Relaxed crystal structures

Ca4Bi2Te (I-42d), relaxed in r2SCAN+rVV10:
{"group": "I-42d", "cell": {"a": 9.545, "c": 9.558}, "sites": [["Te", "4a", 0, 0, 0], ["Bi", "8d", 0.3693, 0.25, 0.125], ["Ca", "16e", 0.0746, 0.3241, 0.944]]}

Ca4Bi2Se (I-42d), relaxed in r2SCAN+rVV10:
{"group": "I-42d", "cell": {"a": 9.329, "c": 9.535}, "sites": [["Se", "4a", 0, 0, 0], ["Bi", "8d", 0.3718, 0.25, 0.125], ["Ca", "16e", 0.0719, 0.3145, 0.9466]]}

Ca4Bi2Se (Pbam), relaxed in r2SCAN+rVV10:
{"group": "Pbam", "cell": {"a": 7.907, "b": 12.516, "c": 4.638}, "sites": [["Se", "2a", 0, 0, 0], ["Bi", "4h", 0.0868, 0.3181, 0.5], ["Ca", "4h", 0.2357, 0.0518, 0.5], ["Ca", "4g", 0.3626, 0.2895, 0]]}

Ca4Bi2Se (Cc), relaxed in r2SCAN+rVV10:
{"group": "Cc", "cell": {"a": 9.359, "b": 13.426, "c": 8.166, "beta": 125.86}, "sites": [["Se", "4a", 0.9375, 0.7998, 0.375], ["Bi", "4a", 0.3082, 0.9377, 0.1089], ["Bi", "4a", 0.7531, 0.1241, 0.2493], ["Ca", "4a", 0.0002, 0.0183, 0.1187], ["Ca", "4a", 0.6077, 0.7559, 0.3512], ["Ca", "4a", 0.8075, 0.3222, 0.487], ["Ca", "4a", 0.5737, 0.9278, -0.0117]]}

Ca4Bi2Te (Cc), relaxed in r2SCAN+rVV10:
{"group": "Cc", "cell": {"a": 9.548, "b": 13.512, "c": 8.265, "beta": 125.22}, "sites": [["Te", "4a", 0.9375, 0.8091, 0.375], ["Bi", "4a", 0.3085, 0.937, 0.1175], ["Bi", "4a", 0.7525, 0.1249, 0.2556], ["Ca", "4a", 0.0014, 0.0032, 0.1456], ["Ca", "4a", 0.6016, 0.7528, 0.3586], ["Ca", "4a", 0.8234, 0.3256, 0.4958], ["Ca", "4a", 0.5702, 0.9326, -0.0057]]}

Ca4Bi2Te (Pbam), relaxed in r2SCAN+rVV10:
{"group": "Pbam", "cell": {"a": 8.004, "b": 12.802, "c": 4.756}, "sites": [["Te", "2a", 0, 0, 0], ["Bi", "4h", 0.0831, 0.3156, 0.5], ["Ca", "4h", 0.2509, 0.0469, 0.5], ["Ca", "4g", 0.3508, 0.2806, 0]]}
